Relaxed structures: InAs/In0.1875Al0.4375Ga0.375As0.25Sb0.75 on InP(001)

Each layer is strained to the substrate's lattice, and an alloy is one quasirandom cell.

Bulk In0.1875Al0.4375Ga0.375As0.25Sb0.75, strained in its (001) plane (7 Al, 4 As, 6 Ga, 3 In and 12 Sb atoms), relaxed in r2SCAN+rVV10:
32
Lattice="8.3226 0 0 0 8.3226 0 0 0 12.5756" pbc="T T T"
Al 4.09 4.064 0.703
Ga 4.032 0.068 0.803
Al 0.047 4.183 0.79
Al 0.156 8.321 0.891
Sb 6.226 0.063 2.226
Sb 6.209 4.09 2.226
As 2.11 0.054 2.416
Sb 2.095 4.139 2.431
Ga 2.102 6.355 3.825
In 6.227 6.24 3.903
Al 2.09 1.99 4.025
In 6.238 2.073 4.111
As 0.12 2.049 5.546
Sb 0.119 6.258 5.526
Sb 4.047 6.257 5.535
As 4.048 2.066 5.56
Ga 0.047 0.09 7.033
Ga 4.12 0.083 7.01
Al 0.062 4.041 6.996
Ga 4.099 4.079 6.998
Sb 6.227 4.187 8.538
Sb 6.229 8.311 8.534
Sb 2.1 0.056 8.644
Sb 2.095 4.097 8.659
Al 2.078 6.245 10.15
Ga 6.23 6.267 10.166
Al 2.191 2.07 10.31
In 6.141 2.071 10.338
Sb 0.014 6.278 11.77
Sb 4.133 6.261 11.779
As 4.035 2.047 11.897
Sb 0.115 2.063 11.871

A superlattice of the two layers (11 Al, 31 As, 8 Ga, 29 In and 17 Sb atoms), relaxed in r2SCAN:
96
Lattice="8.3226 0 0 0 8.3226 0 0 0 37.7888" pbc="T T T"
In 0.062 4.083 0.737
In 0.028 0.064 0.785
In 4.127 0.086 0.814
In 4.095 4.065 0.767
As 6.247 0.036 2.337
As 6.247 4.125 2.274
As 2.069 0.029 2.411
As 2.069 4.123 2.405
In 6.246 2.098 3.941
In 2.077 6.238 3.94
In 6.241 6.225 3.868
In 2.071 2.077 4.012
As 4.178 2.084 5.541
As 4.179 6.237 5.493
As 8.301 6.237 5.497
As 8.3 2.084 5.554
In 4.165 4.173 7.103
In 8.315 4.176 7.11
In 4.168 8.309 7.098
In 8.312 8.307 7.104
As 2.081 4.168 8.682
As 6.238 4.167 8.687
As 2.081 8.317 8.682
As 6.238 8.317 8.688
In 2.08 2.084 10.267
In 6.241 2.082 10.26
In 2.081 6.24 10.275
In 6.239 6.242 10.266
As 4.168 2.09 11.849
As 8.314 2.09 11.85
As 4.169 6.238 11.849
As 8.313 6.237 11.845
In 4.176 0 13.418
In 4.189 4.167 13.443
In 8.297 4.168 13.443
In 8.309 8.32 13.416
As 2.083 4.179 14.98
As 2.081 8.313 14.964
As 6.243 8.316 15.02
As 6.243 4.175 15.078
In 2.083 2.078 16.512
In 6.245 2.055 16.624
In 2.087 6.253 16.561
In 6.241 6.278 16.663
As 0.06 2.062 18.16
As 4.108 2.063 18.161
As 0.055 6.276 18.217
As 4.112 6.277 18.222
Al 0.06 4.144 19.48
Al 4.105 4.147 19.491
Al 0.146 0.034 19.577
Ga 4.041 0.038 19.607
Sb 6.255 0.051 20.986
Sb 6.248 4.1 20.969
As 2.076 0.067 21.151
Sb 2.077 4.125 21.169
Ga 2.076 6.354 22.552
In 6.264 6.232 22.664
Al 2.088 1.99 22.771
In 6.242 2.077 22.85
Sb 4.045 6.256 24.249
As 0.121 2.054 24.297
As 4.051 2.066 24.301
Sb 0.136 6.259 24.301
Ga 4.119 0.075 25.746
Ga 4.097 4.085 25.735
Ga 0.049 0.099 25.789
Al 0.066 4.038 25.756
Sb 6.224 4.187 27.284
Sb 6.226 8.311 27.282
Sb 2.106 0.052 27.395
Sb 2.101 4.096 27.412
Al 2.08 6.243 28.906
Ga 6.231 6.266 28.914
Al 2.194 2.067 29.061
In 6.141 2.073 29.09
Sb 0.013 6.274 30.526
Sb 4.137 6.258 30.533
As 4.034 2.046 30.649
Sb 0.118 2.061 30.628
Al 4.087 4.06 32.032
Ga 4.032 0.067 32.131
Al 0.047 4.182 32.127
Al 0.152 8.316 32.223
Sb 6.222 0.065 33.562
Sb 6.204 4.068 33.556
As 2.109 0.05 33.748
Sb 2.098 4.137 33.767
In 6.2 6.227 35.219
Ga 2.113 6.354 35.169
Al 2.084 1.985 35.363
In 6.239 2.065 35.466
Sb 0.097 6.261 36.818
As 0.128 2.049 36.873
As 4.032 2.051 36.882
Sb 4.051 6.261 36.892
